Relaxed structures from a DFT study of CNH adsorbed on Si/Ti-terminated Ti5Si3(0001)

They can include metastable forms and reference structures, such as a clean host or a free molecule. Learned potentials proposed many of the starting structures, and made any amorphous part.

A slab (CHNSi36Ti54, net moment 0.7 μB), relaxed in rev-vdW-DF2 with the first 48 atoms held:
93
Lattice="12.894 0 0 -6.447 11.1665 0 0 0 22.5" pbc="T T F"
Si 6.447 0.807 6
Si 2.525 1.458 6
Si 10.369 1.458 6
Ti 0 1.858 6
Ti 4.838 2.793 6
Ti 8.056 2.793 6
Si 0 4.529 6
Si 3.922 5.18 6
Si 8.972 5.18 6
Ti 6.447 5.58 6
Ti -1.609 6.515 6
Ti 1.609 6.515 6
Si 6.447 8.251 6
Si -2.525 8.902 6
Si 2.525 8.902 6
Ti 0 9.303 6
Ti -4.838 10.237 6
Ti 4.838 10.237 6
Ti 4.298 0 7.276
Ti 8.596 0 7.276
Ti -2.149 3.722 7.276
Ti 2.149 3.722 7.276
Ti -4.298 7.444 7.276
Ti 4.298 7.444 7.276
Ti 1.609 0.929 8.552
Ti 11.285 0.929 8.552
Ti 6.447 1.864 8.552
Si 3.922 2.264 8.552
Si 8.972 2.264 8.552
Si 0 2.915 8.552
Ti 4.838 4.651 8.552
Ti 8.056 4.651 8.552
Ti 0 5.586 8.552
Si -2.525 5.987 8.552
Si 2.525 5.987 8.552
Si 6.447 6.637 8.552
Ti -1.609 8.373 8.552
Ti 1.609 8.373 8.552
Ti 6.447 9.308 8.552
Si -3.922 9.709 8.552
Si 3.922 9.709 8.552
Si 0 10.36 8.552
Ti 4.298 0 9.829
Ti 8.596 0 9.829
Ti -2.149 3.722 9.829
Ti 2.149 3.722 9.829
Ti -4.298 7.444 9.829
Ti 4.298 7.444 9.829
Ti 4.861 2.813 11.016
Ti 8.034 2.813 11.016
Si 6.447 0.782 11.111
Si 2.571 1.485 11.137
Si 10.324 1.485 11.137
Ti 0 1.824 11.09
Si 0 4.503 11.074
Si 3.887 5.2 11.107
Si 9.007 5.2 11.107
Ti 6.447 5.528 11.057
Ti -1.573 6.535 11.081
Ti 1.572 6.535 11.082
Si 6.447 8.2 11.146
Si -2.542 8.914 11.07
Si 2.542 8.914 11.07
Ti 0 9.274 11.079
Ti -4.857 10.256 11.081
Ti 4.857 10.256 11.081
Ti -2.111 3.761 12.547
Ti 2.11 3.761 12.547
Ti -4.234 7.468 12.537
Ti 4.234 7.468 12.537
Ti -2.136 11.107 12.538
Ti 2.136 11.106 12.538
Ti 1.591 0.921 13.488
Ti 11.302 0.921 13.488
Si 3.869 2.23 13.507
Si 9.025 2.23 13.507
Ti 4.93 4.63 13.491
Ti 7.962 4.628 13.489
Ti 0 5.568 13.466
Si 6.447 6.764 13.464
Ti -1.628 8.379 13.464
Ti 1.628 8.379 13.464
Ti 6.447 9.395 13.455
Ti 6.447 1.956 13.552
Si 0 2.875 13.714
Si -2.489 6.006 13.702
Si 2.489 6.006 13.702
Si -3.956 9.735 13.719
Si 3.956 9.735 13.719
Si 0 10.307 13.696
C 6.446 3.527 14.669
N 6.447 4.826 15.018
H 6.449 5.162 15.986

A slab (CHNSi36Ti54, net moment 1.4 μB), relaxed in rev-vdW-DF2 with the first 48 atoms held:
93
Lattice="12.894 0 0 -6.447 11.1665 0 0 0 22.5" pbc="T T F"
Si 6.447 0.807 6
Si 2.525 1.458 6
Si 10.369 1.458 6
Ti 0 1.858 6
Ti 4.838 2.793 6
Ti 8.056 2.793 6
Si 0 4.529 6
Si 3.922 5.18 6
Si 8.972 5.18 6
Ti 6.447 5.58 6
Ti -1.609 6.515 6
Ti 1.609 6.515 6
Si 6.447 8.251 6
Si -2.525 8.902 6
Si 2.525 8.902 6
Ti 0 9.303 6
Ti -4.838 10.237 6
Ti 4.838 10.237 6
Ti 4.298 0 7.276
Ti 8.596 0 7.276
Ti -2.149 3.722 7.276
Ti 2.149 3.722 7.276
Ti -4.298 7.444 7.276
Ti 4.298 7.444 7.276
Ti 1.609 0.929 8.552
Ti 11.285 0.929 8.552
Ti 6.447 1.864 8.552
Si 3.922 2.264 8.552
Si 8.972 2.264 8.552
Si 0 2.915 8.552
Ti 4.838 4.651 8.552
Ti 8.056 4.651 8.552
Ti 0 5.586 8.552
Si -2.525 5.987 8.552
Si 2.525 5.987 8.552
Si 6.447 6.637 8.552
Ti -1.609 8.373 8.552
Ti 1.609 8.373 8.552
Ti 6.447 9.308 8.552
Si -3.922 9.709 8.552
Si 3.922 9.709 8.552
Si 0 10.36 8.552
Ti 4.298 0 9.829
Ti 8.596 0 9.829
Ti -2.149 3.722 9.829
Ti 2.149 3.722 9.829
Ti -4.298 7.444 9.829
Ti 4.298 7.444 9.829
Ti -1.577 6.531 11.034
Ti 0.002 9.266 11.034
Si 6.452 0.751 11.135
Si 2.552 1.477 11.088
Si 10.354 1.467 11.07
Ti 0.007 1.824 11.079
Ti 4.876 2.795 11.075
Ti 8.033 2.807 11.079
Si 0.002 4.493 11.103
Si 3.898 5.194 11.098
Si 9.023 5.203 11.135
Ti 6.465 5.546 11.075
Ti 1.581 6.531 11.078
Si 6.444 8.217 11.088
Si -2.55 8.917 11.098
Si 2.557 8.918 11.103
Ti 4.871 10.248 11.079
Ti -4.867 10.254 11.083
Ti 4.251 0.005 12.537
Ti 8.666 0.014 12.537
Ti 2.149 3.734 12.53
Ti 10.768 3.654 12.537
Ti 4.288 7.439 12.53
Ti 8.568 7.482 12.537
Ti -1.446 8.279 13.414
Ti 1.639 0.921 13.467
Ti 11.277 0.933 13.463
Ti 6.445 1.918 13.473
Ti 4.856 4.641 13.454
Ti 8.009 4.626 13.473
Si -2.611 5.933 13.516
Ti 6.469 9.286 13.467
Si 0.003 10.461 13.516
Ti -0.039 5.565 13.557
Ti 1.608 8.417 13.557
Si 3.946 2.287 13.676
Si 8.939 2.283 13.707
Si 0.021 2.857 13.69
Si 2.51 5.995 13.704
Si 6.439 6.605 13.676
Si -3.927 9.712 13.705
Si 3.983 9.72 13.69
C 1.189 6.758 14.738
N -0.013 7.452 14.732
H -0.38 7.663 15.675
